Relaxed structures: amorphous SiO2/HfO2 with an oxide layer of 75% Zr and 25% V

Each slab has the added oxide between SiO2 below and HfO2 above. Learned potentials melted, quenched and relaxed it. DFT then relaxed only its middle, for up to 12 steps.

A slab (Hf24O113Si24V2Zr6), relaxed in r2SCAN:
169
Lattice="10.5 0 0 0 10.5 0 0 0 29" pbc="T T F"
O 3.696 0.195 5.037
O 1.957 2.213 5.075
O 0.95 10.071 5.124
O 6.264 9.827 5.237
O 7.103 7.134 5.41
O 8.821 9.131 5.42
Si 2.177 0.62 5.497
O 6.562 4.452 5.505
O 9.173 5.46 5.501
O 1.336 4.87 5.591
O 3.919 3.954 5.85
O 0.394 7.495 5.752
Si 5.102 0.3 5.894
Si 2.313 3.588 5.941
Si 7.601 5.665 5.947
Si 7.304 8.705 5.865
Si 10.387 9.056 5.908
O 5.554 1.892 6.013
Si 0.138 5.901 6.102
Si 5.445 3.518 6.307
O 2.238 0.575 7.106
O 4.855 10.169 7.378
O 2.057 3.175 7.489
O 6.982 8.707 7.479
O 10.259 9.547 7.451
O 7.612 5.646 7.57
O 0.058 5.784 7.716
O 5.776 3.847 7.897
Si 1.889 1.726 8.173
Si 5.565 8.991 8.243
O 4.657 7.613 8.283
O 0.335 1.472 8.569
Si 6.919 4.729 8.701
O 2.08 7.026 8.74
Si 10.296 10.442 8.779
O 8.041 3.491 8.959
O 8.742 0.526 9.059
Si 0.831 6.029 9.095
O 3.003 1.517 9.278
Si 3.547 7.158 9.421
Si 8.133 1.986 9.619
O 5.805 9.536 9.745
O 6.54 1.631 9.774
O 1.461 4.687 9.788
O 6.599 5.468 10.097
O 0.602 9.841 10.069
O 3.783 5.754 10.234
O 10.313 6.678 10.163
Si 5.897 0.425 10.613
O 3.527 8.257 10.584
Si 3.197 1.775 10.844
Si 2.695 4.706 10.856
O 8.968 2.263 10.986
O 3.489 3.329 11.064
O 4.455 0.857 11.233
O 1.742 1.391 11.5
Si 9.554 6.717 11.596
O 8.508 7.925 11.629
Si 1.085 10.367 11.56
Si 7.028 5.198 11.661
O 6.883 0.082 11.829
O 8.639 5.366 11.814
O 6.6 3.72 12.134
Si 3.427 8.471 12.192
O 2.037 4.988 12.309
O 2.232 9.545 12.29
O 10.326 0.02 12.535
Zr 6.896 8.731 12.517
Zr 9.636 1.847 12.737
O 6.243 6.279 12.67
O 0.181 6.806 12.775
O 4.873 8.803 12.777
O 2.855 7.237 13.054
Si 1.621 6.223 13.28
O 8.092 1.638 13.825
Zr 6.487 2.737 13.829
O 4.603 2.234 13.939
O 10.321 3.332 14.005
O 7.514 9.201 14.238
V 5.688 5.881 14.452
O 6.656 4.527 14.814
O 1.504 5.882 14.858
O 4.15 5.441 14.963
O 3.065 0.635 15.405
Si 4.425 1.48 15.373
O 6.137 7.183 15.356
O 5.793 0.573 15.507
O 9.498 5.487 15.534
V 9.96 3.873 15.575
Zr 6.521 9.207 15.927
O 1.09 8.681 16.034
O 8.653 2.987 16.257
Zr 10.316 7.201 16.445
O 4.521 2.671 16.498
Zr 2.614 5.153 16.493
O 0.893 3.539 16.571
O 8.463 8.371 16.613
O 4.352 8.868 16.593
Hf 2.527 9.773 16.724
O 1.213 6.071 17.503
O 3.715 6.258 17.894
O 2.476 1.056 18.071
O 9.394 6.522 18.141
O 6.49 9.368 18.065
O 9.92 1.377 18.182
O 6.432 1.513 18.204
Hf 8.216 2.602 18.223
O 2.903 3.808 18.167
O 6.396 6.92 18.385
Hf 4.889 2.896 18.475
Hf 4.66 8.067 18.465
Hf 1.068 2.715 18.551
O 6.701 4.006 18.576
Hf 8.198 8.094 18.615
O 2.71 9.008 18.654
O 10.09 9.034 18.805
O 9.622 3.842 18.884
Hf 6.412 0.168 19.733
Hf 2.888 5.431 19.69
Hf 2.991 0.131 19.797
Hf 9.774 0.142 19.79
Hf 6.267 5.566 19.8
Hf 10.153 5.595 19.753
O 1.267 4.156 19.979
O 4.617 4.303 19.959
O 4.758 9.521 19.963
O 4.552 1.55 20.07
O 8.012 9.513 20.124
O 1.134 1.244 20.227
O 8.137 1.573 20.17
O 8.175 6.517 20.276
O 1.259 6.709 20.27
O 4.572 6.808 20.257
O 2.892 0.314 21.9
O 6.396 0.314 21.9
O 9.895 0.314 21.901
O 2.899 5.565 21.9
O 6.401 5.564 21.897
O 9.897 5.563 21.899
O 2.9 2.841 22.1
O 6.402 2.843 22.097
O 9.9 2.842 22.098
O 2.899 8.093 22.095
O 6.398 8.092 22.092
O 9.899 8.091 22.095
Hf 1.149 1.73 22.386
Hf 4.652 1.731 22.385
Hf 8.149 1.729 22.386
Hf 1.149 6.981 22.382
Hf 4.648 6.98 22.38
Hf 8.149 6.98 22.379
Hf 2.901 4.316 23.487
Hf 6.402 4.319 23.485
Hf 9.899 4.316 23.486
Hf 2.898 9.567 23.485
Hf 6.397 9.564 23.484
Hf 9.897 9.566 23.485
O 1.146 0.361 23.859
O 4.646 0.362 23.857
O 8.147 0.362 23.861
O 1.149 3.17 23.914
O 4.653 3.172 23.911
O 8.15 3.173 23.911
O 1.15 5.611 23.855
O 4.652 5.612 23.854
O 8.149 5.615 23.858
O 1.148 8.421 23.907
O 4.649 8.42 23.908
O 8.146 8.421 23.904

A slab (Hf24O113Si24V2Zr6), relaxed in r2SCAN:
169
Lattice="10.5 0 0 0 10.5 0 0 0 29" pbc="T T F"
O 8.274 3.358 5.003
O 6.327 1.685 5.084
O 5.627 4.313 5.318
O 10.084 5.055 5.412
O 4.597 10.316 5.444
O 1.891 0.118 5.543
Si 6.782 3.162 5.575
O 0.167 2.249 5.717
O 9.786 10.264 5.844
Si 9.652 3.538 5.859
O 1.067 7.062 5.865
O 9.02 7.674 5.884
O 7.184 9.766 5.946
Si 5.993 0.391 6.012
O 3.271 8.268 6.084
Si 0.534 0.724 6.246
O 3.303 5.57 6.159
Si 10.114 6.482 6.222
Si 3.222 9.884 6.164
Si 8.67 9.215 6.375
Si 4.653 4.762 6.584
Si 2.508 6.942 6.576
O 6.888 3.154 7.203
O 4.352 3.371 7.42
O 9.363 3.619 7.442
O 5.704 0.952 7.536
O 5.41 5.811 7.55
O 3.261 10.345 7.716
O 9.987 6.098 7.814
O 0.81 0.624 7.876
Si 5.638 2.513 8.009
O 8.748 9.251 7.996
O 2.224 7.022 8.169
Si 9.175 4.836 8.481
O 6.569 7.898 8.494
O 7.698 5.417 8.745
Si 6.348 6.304 8.75
Si 2.168 0.381 8.766
O 2.592 1.922 9.2
Si 7.68 8.901 9.192
O 5.853 2.819 9.548
O 2.847 4.786 9.453
Si 2.42 6.369 9.631
O 6.898 10.237 9.713
O 9.643 4.265 9.9
O 2.118 9.847 9.979
Si 2.628 3.276 10.095
O 5.71 5.953 10.212
O 3.405 7.449 10.341
O 1.116 6.388 10.62
O 8.263 8.225 10.568
Si 3.162 8.961 10.899
O 4.612 9.658 10.902
O 1.319 3.362 10.989
Si 5.375 2.747 11.077
Si 6.052 10.335 11.099
O 3.806 3.027 11.165
Si 10.268 3.674 11.241
O 5.824 1.335 11.629
Si 6.106 5.532 11.721
O 9.652 2.423 11.979
O 6.061 3.89 11.99
O 7.606 5.834 12.113
Si 8.345 8.872 12.121
O 9.718 9.7 12.106
Si 0.949 6.179 12.219
O 2.46 8.96 12.329
O 6.936 9.687 12.272
O 10.34 4.919 12.375
O 4.935 6.133 12.704
O 2.339 5.779 12.915
O 0.115 7.254 13.045
Zr 0.847 9.707 13.281
O 8.217 7.966 13.488
O 1.576 1.211 13.576
Si 3.747 5.507 13.629
Zr 8.852 6.116 13.663
O 3.975 3.938 13.88
Zr 10.075 2.192 13.969
O 8.207 3.348 14.002
O 5.001 1.737 14.336
O 9.793 0.284 14.511
Zr 6.377 3.459 14.539
Hf 2.863 2.387 14.719
O 1.006 3.387 14.949
O 6.563 5.534 14.876
O 1.45 8.915 14.95
O 3.843 6.151 15.152
O 9.587 5.513 15.438
Zr 5.485 0.421 15.746
O 4.63 8.915 15.686
Hf 5.655 7.028 15.832
O 7.297 10.228 15.777
O 9.509 2.286 16.033
O 3.241 0.856 16.099
O 6.551 2.541 16.299
Zr 9.064 0.342 16.414
Hf 2.643 9.131 16.405
O 3.194 3.495 16.493
Hf 10.186 4.103 16.563
O 7.453 7.351 16.805
Hf 3.135 5.469 17.145
O 2.458 7.332 17.139
O 0.492 10.194 17.111
O 5.025 6.191 17.539
O 5.256 0.733 17.771
O 1.205 4.87 17.784
O 8.585 4.199 17.924
Hf 3.613 2.008 17.995
O 8.549 9.266 18.137
O 8.578 1.355 18.204
V 7.31 8.049 18.332
O 5.662 8.537 18.265
O 1.509 1.874 18.429
Hf 6.868 2.679 18.409
O 2.686 9.948 18.384
O 4.978 3.35 18.49
V 1.166 0.221 18.597
O 3.268 5.726 19.348
O 7.088 6.587 19.414
Hf 4.91 6.855 19.592
Hf 8.45 0.069 19.747
Hf 8.656 5.121 19.692
Hf 1.2 5.457 19.737
O 10.157 6.582 19.663
Hf 5.082 10.352 19.68
O 0.032 10.259 19.832
O 6.718 1.144 19.869
O 3.801 1.277 19.888
O 7.234 3.769 20.143
O 10.455 3.986 20.163
O 3.989 8.511 20.152
O 7.085 9.083 20.194
O 1.797 4.962 21.801
O 5.299 4.966 21.802
O 8.79 4.967 21.803
O 1.797 10.211 21.796
O 5.298 10.215 21.797
O 8.789 10.215 21.797
O 1.8 2.436 21.991
O 5.302 2.438 21.997
O 8.8 2.439 21.995
O 1.8 7.685 21.993
O 5.3 7.687 21.997
O 8.799 7.688 21.995
Hf 0.051 3.551 22.283
Hf 3.55 3.551 22.283
Hf 7.05 3.556 22.286
Hf 0.05 8.799 22.279
Hf 3.552 8.8 22.28
Hf 7.049 8.805 22.283
Hf 1.8 0.964 23.379
Hf 5.301 0.965 23.383
Hf 8.799 0.966 23.381
Hf 1.8 6.214 23.383
Hf 5.301 6.215 23.387
Hf 8.798 6.217 23.386
O 0.048 10.17 23.749
O 0.051 2.111 23.808
O 3.55 2.111 23.809
O 7.051 2.113 23.809
O 0.049 4.921 23.754
O 3.55 4.92 23.756
O 7.048 4.922 23.764
O 0.051 7.362 23.809
O 3.549 7.362 23.81
O 7.051 7.364 23.811
O 3.549 10.169 23.751
O 7.048 10.171 23.759

A slab (Hf24O113Si24V2Zr6), relaxed in r2SCAN:
169
Lattice="10.5 0 0 0 10.5 0 0 0 30" pbc="T T F"
O 10.432 10.447 5.398
O 2.629 0.649 5.499
O 0.204 5.222 5.496
O 7.85 9.579 5.521
O 2.8 4.302 5.616
O 0.784 2.546 5.676
O 5.471 4.987 5.728
O 8.093 5.905 5.687
O 9.876 7.841 5.85
O 6.049 7.687 5.88
O 5.212 10.276 5.895
Si 1.084 0.961 5.98
Si 1.238 4.073 6.077
Si 9.383 9.387 6.091
O 4.524 2.376 6.211
Si 6.55 6.152 6.194
Si 9.622 6.257 6.197
Si 4.257 4.004 6.311
Si 6.425 9.243 6.279
Si 4.026 0.804 6.367
O 1.032 0.646 7.567
O 1.184 4.244 7.689
O 9.28 9.691 7.696
O 6.723 6.075 7.789
O 9.85 6.064 7.815
O 3.598 0.367 7.901
O 4.113 4.438 7.868
O 6.734 9.429 7.881
Si 8.024 10.09 8.645
Si 2.177 0.593 8.69
O 7.815 1.216 8.735
Si 0.467 5.274 8.709
O 5.628 2.714 9.015
Si 4.683 4.01 9.292
Si 6.611 6.226 9.4
O 1.452 6.344 9.378
O 2.045 9.811 9.655
O 2.256 1.758 9.841
Si 6.925 2.061 9.776
O 10.171 4.432 9.828
O 5.656 5.064 9.976
O 5.875 7.543 10.014
O 8.052 5.965 10.077
O 8.201 9.513 10.127
O 7.838 3.284 10.221
O 3.381 3.942 10.231
Si 8.738 4.567 10.572
O 3.516 6.537 10.905
Si 1.917 6.691 10.882
O 6.619 0.963 10.979
Si 2.692 2.748 11.048
Si 4.759 7.535 11.214
Si 2.492 9.425 11.159
O 4.078 9.02 11.257
O 1.543 8.152 11.427
Si 7.63 10.237 11.459
O 1.391 3.214 11.906
O 1.085 5.786 11.915
O 8.888 0.446 12.217
O 3.855 2.426 12.165
O 8.886 4.561 12.154
O 2.238 10.463 12.365
O 7.097 9.123 12.48
O 5.377 7.056 12.636
Si 1.298 4.532 12.852
O 6.333 3.269 13.092
Si 4.896 2.641 13.398
O 2.757 4.698 13.598
Si 8.769 0.921 13.739
O 9.114 2.505 13.836
Hf 7.945 4.288 13.841
Zr 6.839 7.665 13.809
O 8.357 6.336 13.989
O 4.742 1.151 14.066
Zr 2.702 0.386 14.24
O 0.331 4.599 14.162
O 7.376 0.692 14.441
O 1.724 1.992 14.436
O 9.958 0.319 14.682
O 4.437 3.511 14.791
O 6.241 5.362 15
O 10.379 8.145 15.056
Hf 0.047 2.778 15.287
V 2.924 4.479 15.331
O 6.352 8.826 15.314
Zr 5.874 0.2 15.624
Zr 9.885 6.272 15.614
O 8.935 4.253 15.744
Si 10.446 9.607 15.71
O 2.796 6.08 15.815
O 1.517 10.035 15.813
O 3.927 10.057 15.752
O 6.639 2.869 16.073
V 5.723 4.294 16.179
O 1.784 3.601 16.312
O 8.407 6.906 16.649
O 9.866 2.177 16.995
O 4.121 4.273 17.024
O 9.547 9.7 17.065
O 0.468 6.009 17.383
O 6.614 0.648 17.515
Hf 2.969 9.953 17.526
O 4.091 1.419 17.64
O 4.021 8.114 17.607
Zr 8.104 2.915 17.687
O 6.473 4.955 17.7
Zr 2.598 6.61 17.87
O 1.552 8.43 17.919
O 1.605 1.049 18.087
Hf 2.655 2.797 18.186
Hf 7.933 6.315 18.425
O 6.961 8.201 18.406
Hf 8.023 9.976 18.393
O 2.189 4.703 18.626
O 8.965 4.428 18.672
O 8.696 1.434 19.021
O 6.49 2.907 19.186
Hf 5.298 1.245 19.329
Hf 0.315 4.994 19.337
O 4.222 6.29 19.263
Hf 5.176 8.147 19.325
O 4.165 9.951 19.293
Hf 0.129 1.056 19.486
Hf 0.318 8.299 19.491
Hf 5.291 4.581 19.602
O 9.482 6.764 19.579
O 1.036 2.904 19.833
O 3.985 2.927 19.764
O 9.413 9.705 19.789
O 1.522 6.662 19.898
O 6.631 10.226 19.987
O 6.689 6.206 20.078
O 1.387 9.976 20.061
O 5.399 8.236 21.406
O 0.223 4.834 21.498
O 0.178 1.196 21.616
O 5.431 4.722 21.601
O 5.527 1.276 21.742
O 2.792 4.78 21.744
O 0.238 8.164 21.667
O 2.715 8.242 21.685
O 2.732 1.124 21.831
Hf 1.892 2.987 21.972
O 7.987 4.48 22.034
Hf 1.685 6.442 21.991
Hf 6.719 9.937 21.978
Hf 1.604 9.938 22.055
Hf 6.928 6.307 22.162
O 7.963 8.332 22.205
O 8.038 0.848 22.63
Hf 6.839 2.785 23.12
Hf 4.202 8.215 23.099
Hf 9.566 4.666 23.218
Hf 4.322 4.916 23.253
Hf 9.624 8.007 23.256
Hf 4.254 1.028 23.352
Hf 9.799 1.328 23.351
O 3.478 2.992 23.422
O 0.563 2.991 23.498
O 5.551 6.744 23.536
O 5.497 9.752 23.548
O 0.372 6.418 23.56
O 3.059 6.533 23.589
O 8.432 6.358 23.679
O 2.948 9.875 23.661
O 10.47 9.903 23.704
O 6.01 4.271 24.04
O 8.65 2.938 24.06
O 5.78 1.719 24.36

A slab (Hf24O113Si24V2Zr6), relaxed in r2SCAN:
169
Lattice="10.5 0 0 0 10.5 0 0 0 30" pbc="T T F"
O 8.019 7.15 5.45
O 6.321 9.27 5.556
O 5.318 6.712 5.702
O 4.869 4.063 5.843
O 8.17 0.663 5.905
Si 6.573 7.713 6.028
O 5.598 1.404 6.077
O 0.346 6.641 6.097
Si 6.651 0.181 6.342
O 3.066 2.214 6.255
O 2.818 5.676 6.349
Si 4.449 5.534 6.443
O 0.367 1.914 6.494
Si 9.285 6.987 6.489
Si 4.62 2.615 6.575
O 8.524 3.012 6.675
Si 9.27 1.555 6.771
O 1.88 10.378 6.821
Si 1.857 1.486 7.052
Si 1.638 6.504 7.099
O 9.398 8.479 7.141
O 8.886 5.684 7.371
O 2.342 7.92 7.419
O 6.735 7.722 7.648
Si 8.494 4.187 7.787
O 6.513 10.289 7.94
O 4.791 5.529 8.038
O 9.37 0.597 8.094
Si 1.972 9.331 8.054
O 4.869 2.918 8.177
Si 9.541 9.507 8.397
O 7.057 4.287 8.488
O 2.27 1.735 8.64
O 1.124 5.967 8.566
O 9.59 3.572 8.815
Si 5.484 4.293 8.832
Si 6.81 8.898 8.758
O 0.569 9.319 8.89
O 3.149 9.835 9.046
O 8.321 9.016 9.383
O 2.312 4.066 9.781
O 5.648 9.028 9.893
Si 2.014 2.485 10.023
Si 1.326 5.327 10.025
Si 4.049 9.083 10.257
O 0.461 2.204 10.357
Si 9.879 3.385 10.371
O 5.459 4.54 10.389
O 3.835 7.49 10.523
O 10.449 4.852 10.706
O 1.826 6.248 11.225
O 2.786 2.077 11.367
O 8.925 3.056 11.628
O 3.608 9.724 11.707
Si 3.251 6.676 11.796
Si 5.635 4.885 11.944
O 4.169 5.449 12.313
O 6.071 3.419 12.538
O 6.718 5.956 12.499
Si 2.278 2.155 12.93
O 0.658 2.464 13.05
Si 9.701 3.164 13.086
O 3 7.521 13.136
O 1.145 9.248 13.1
Si 2.765 9.658 13.141
O 6.883 8.996 13.299
O 2.596 0.725 13.548
O 9.914 4.708 13.522
O 3.195 3.229 13.71
O 9.438 7.681 13.812
Hf 7.383 7.167 13.922
V 6.74 2.709 13.966
O 8.535 2.491 14.057
O 5.873 1.292 14.206
Si 0.059 8.85 14.24
O 3.681 9.282 14.521
Zr 5.759 9.736 14.664
O 9.847 10.111 14.94
Zr 10.259 5.936 14.992
O 6.405 3.846 15.113
Hf 2.908 7.274 15.2
O 1.77 5.521 15.265
O 5.963 7.7 15.295
O 0.901 7.864 15.278
Zr 3.181 3.942 15.547
O 8.2 5.988 15.453
O 4.223 5.759 15.667
O 1.496 2.88 15.812
O 7.011 10.164 16.135
O 9.911 4.361 16.376
Zr 8.813 0.116 16.59
Zr 7.807 4.242 16.787
Si 0.405 3.17 16.895
O 7.278 2.271 16.98
Hf 5.369 6.744 17.114
O 3.501 7.871 17.065
O 9.282 8.661 17.131
O 9.988 1.837 17.191
O 3.723 3.056 17.26
O 6.291 5.078 17.543
O 6.893 7.84 17.999
V 8.534 7.607 18.27
O 0.826 3.538 18.429
O 8.761 5.87 18.442
O 1.461 6.039 18.739
O 8.421 0.559 18.812
O 4.958 0.776 18.777
Hf 6.692 1.95 18.845
O 4.545 6.418 18.935
Hf 3.439 2.261 19.017
Zr 2.67 7.513 18.988
O 1.573 1.228 19.087
O 8.255 3.331 19.146
O 1.156 8.853 19.156
Hf 10.093 2.067 19.341
O 5.374 3.283 19.577
O 8.964 8.254 19.767
O 3.027 3.778 20.239
Hf 1.317 4.895 20.327
O 3.389 8.969 20.329
Hf 8.59 4.979 20.395
Hf 4.789 5.062 20.379
Hf 1.64 10.222 20.405
O 6.519 8.942 20.538
Hf 8.199 9.937 20.531
Hf 4.972 10.123 20.485
O 10.216 3.536 20.707
O 10.162 0.607 20.839
O 6.755 1.013 20.843
O 6.718 5.695 20.837
O 3.325 0.982 20.922
O 10.166 6.097 20.94
O 3.014 6.216 20.922
O 1.43 4.966 22.558
O 4.925 4.967 22.56
O 8.434 4.97 22.56
O 1.425 10.217 22.553
O 4.935 10.218 22.554
O 8.429 10.219 22.553
O 1.434 2.245 22.741
O 4.928 2.246 22.746
O 8.431 2.245 22.746
O 4.93 7.493 22.748
O 8.428 7.494 22.749
O 1.431 7.491 22.751
Hf 3.18 1.128 23.032
Hf 6.679 1.128 23.034
Hf 10.181 1.126 23.033
Hf 3.18 6.374 23.043
Hf 6.679 6.378 23.04
Hf 10.179 6.375 23.043
Hf 1.432 3.71 24.139
Hf 4.929 3.71 24.141
Hf 8.433 3.71 24.139
Hf 1.43 8.961 24.137
Hf 4.931 8.962 24.137
Hf 8.43 8.965 24.138
O 3.175 5.001 24.517
O 6.68 5.004 24.511
O 10.184 5.003 24.517
O 3.177 10.252 24.5
O 6.682 10.257 24.509
O 10.179 10.255 24.508
O 3.179 2.558 24.566
O 6.679 2.564 24.562
O 10.183 2.561 24.559
O 3.182 7.811 24.569
O 6.678 7.814 24.566
O 10.178 7.813 24.566

A slab (Hf24O113Si24V2Zr6), relaxed in r2SCAN:
169
Lattice="10.5 0 0 0 10.5 0 0 0 29" pbc="T T F"
O 5.676 0.878 5.016
O 5.989 3.707 5.148
O 4.788 8.552 5.231
O 7.83 5.786 5.423
O 5.156 6.067 5.778
Si 5.198 10.013 5.835
Si 5.959 2.256 5.898
Si 6.423 5.077 5.924
O -0.001 6.681 5.87
O 2.629 6.923 5.91
Si 4.192 7.309 6.138
O 2.158 2.069 6.292
O 1.403 4.589 6.287
Si 8.938 6.659 6.278
O 8.448 8.192 6.271
O 8.978 0.225 6.506
O 7.445 2.252 6.521
O 3.774 10.405 6.504
Si 1.363 6.176 6.61
O 10.113 2.678 6.814
O 6.44 9.789 6.856
O 4.737 2.256 6.998
Si 1.163 3.161 6.974
Si 3.377 1.341 7.088
Si 8.837 1.728 7.118
Si 8.029 9.513 7.064
O 6.666 4.734 7.518
O 4.245 7.67 7.735
O 8.926 6.031 7.788
O 1.363 6.406 8.238
O 6.693 7.176 8.359
O 1.645 3.34 8.529
Si 7.486 5.762 8.472
O 2.813 1.052 8.585
O 8.643 1.626 8.726
O 8.263 9.516 8.674
Si 5.213 7.354 8.976
Si 2.454 2.334 9.524
Si 8.654 0.251 9.654
Si 0.752 6.183 9.714
O 10.245 4.908 9.933
O 7.59 5.154 9.924
O 4.499 6.245 9.927
O 0.033 7.589 10.033
O 5.402 8.674 10.003
O 3.921 2.768 10.105
O 9.995 10.188 10.428
O 1.985 5.912 10.73
O 7.61 0.664 10.817
O 1.526 2.053 10.835
Si 8.88 4.656 10.767
O 3.147 8.3 11.007
Si 3.368 6.671 11.058
Si 10.122 8.707 11.12
O 4.357 0.357 11.19
O 8.571 3.139 11.188
Si 4.495 9.226 11.262
Si 4.501 1.97 11.414
O 8.616 8.305 11.624
Si 7.572 1.986 11.756
O 6 2.43 11.8
O 8.934 5.643 12.028
Si 1.845 2.303 12.405
O 0.551 8.566 12.433
O 3.868 6.275 12.548
Si 8.234 7.021 12.523
O 3.455 2.467 12.584
O 6.65 6.953 12.601
O 4.868 8.891 12.833
O 0.949 3.539 12.96
O 8.133 1.642 13.222
O 1.433 1.015 13.318
Zr 5.093 7.134 13.802
O 8.949 7.111 14.006
Si 0.563 4.456 14.224
O 1.274 5.918 14.202
Zr 0.358 8.037 14.341
O 9.483 4.58 14.527
O 6.657 5.589 14.641
O 2.077 9.217 14.735
V 2.119 0.377 14.813
Zr 8.583 0.595 14.823
O 9.88 9.647 14.879
O 3.776 0.673 15
O 6.899 10.133 15.034
O 4.128 5.617 15.303
V 8.249 5.645 15.319
O 1.265 3.882 15.617
O 4.789 8.153 15.89
Zr 5.225 10.078 15.934
O 1.267 1.126 16.114
Hf 2.337 5.63 16.077
Hf 5.713 4.563 16.224
O 1.097 7.317 16.266
O 8.602 1.739 16.403
O 4.642 2.967 16.359
O 8.203 6.982 16.361
O 7.815 4.39 16.472
Zr 1.135 2.678 17.482
O 5.416 0.67 17.642
O 5.71 5.964 17.639
O 2.664 4.127 17.755
O 2.88 6.603 17.842
O 10.032 4.02 17.872
Hf 8.383 2.778 18.049
O 6.402 8.816 17.965
O 2.98 9.12 17.992
O 9.847 9.213 17.992
O 6.356 3.466 18.219
O 9.97 6.724 18.239
Hf 4.612 7.715 18.156
Hf 8.278 7.848 18.206
Hf 1.128 7.939 18.224
Hf 4.464 2.467 18.295
O 2.6 1.561 18.474
O 10.299 1.651 18.651
O 7.888 1.097 19.198
Hf 6.287 10.383 19.432
Hf 6.278 5.119 19.506
Hf 9.961 5.208 19.54
Zr 2.817 5.279 19.539
O 7.841 6.391 19.483
Hf 3.035 10.41 19.543
Hf 9.698 10.497 19.513
O 4.626 6.432 19.782
O 1.267 6.603 19.809
O 4.713 1.129 19.918
O 4.48 3.857 19.912
O 8.248 3.914 19.94
O 4.636 9.061 19.919
O 1.123 9.497 19.884
O 1.127 3.987 19.997
O 8.095 9.148 19.967
O 2.866 5.055 21.632
O 6.363 5.058 21.632
O 9.857 5.059 21.633
O 2.865 10.305 21.633
O 6.364 10.309 21.634
O 9.857 10.31 21.634
O 2.869 2.529 21.824
O 6.37 2.532 21.83
O 9.869 2.533 21.83
O 2.87 7.78 21.825
O 6.37 7.782 21.83
O 9.868 7.784 21.83
Hf 1.119 3.646 22.116
Hf 4.619 3.647 22.117
Hf 8.118 3.649 22.119
Hf 1.12 8.896 22.117
Hf 4.62 8.896 22.118
Hf 8.118 8.899 22.121
Hf 2.869 1.06 23.216
Hf 6.369 1.061 23.219
Hf 9.868 1.063 23.219
Hf 2.87 6.309 23.215
Hf 6.369 6.309 23.218
Hf 9.868 6.312 23.218
O 1.122 2.208 23.643
O 4.617 2.208 23.644
O 8.12 2.211 23.645
O 1.116 5.016 23.584
O 4.619 5.015 23.588
O 8.114 5.019 23.591
O 1.121 7.457 23.642
O 4.619 7.457 23.644
O 8.12 7.46 23.646
O 1.116 10.267 23.586
O 4.62 10.266 23.589
O 8.114 10.27 23.594
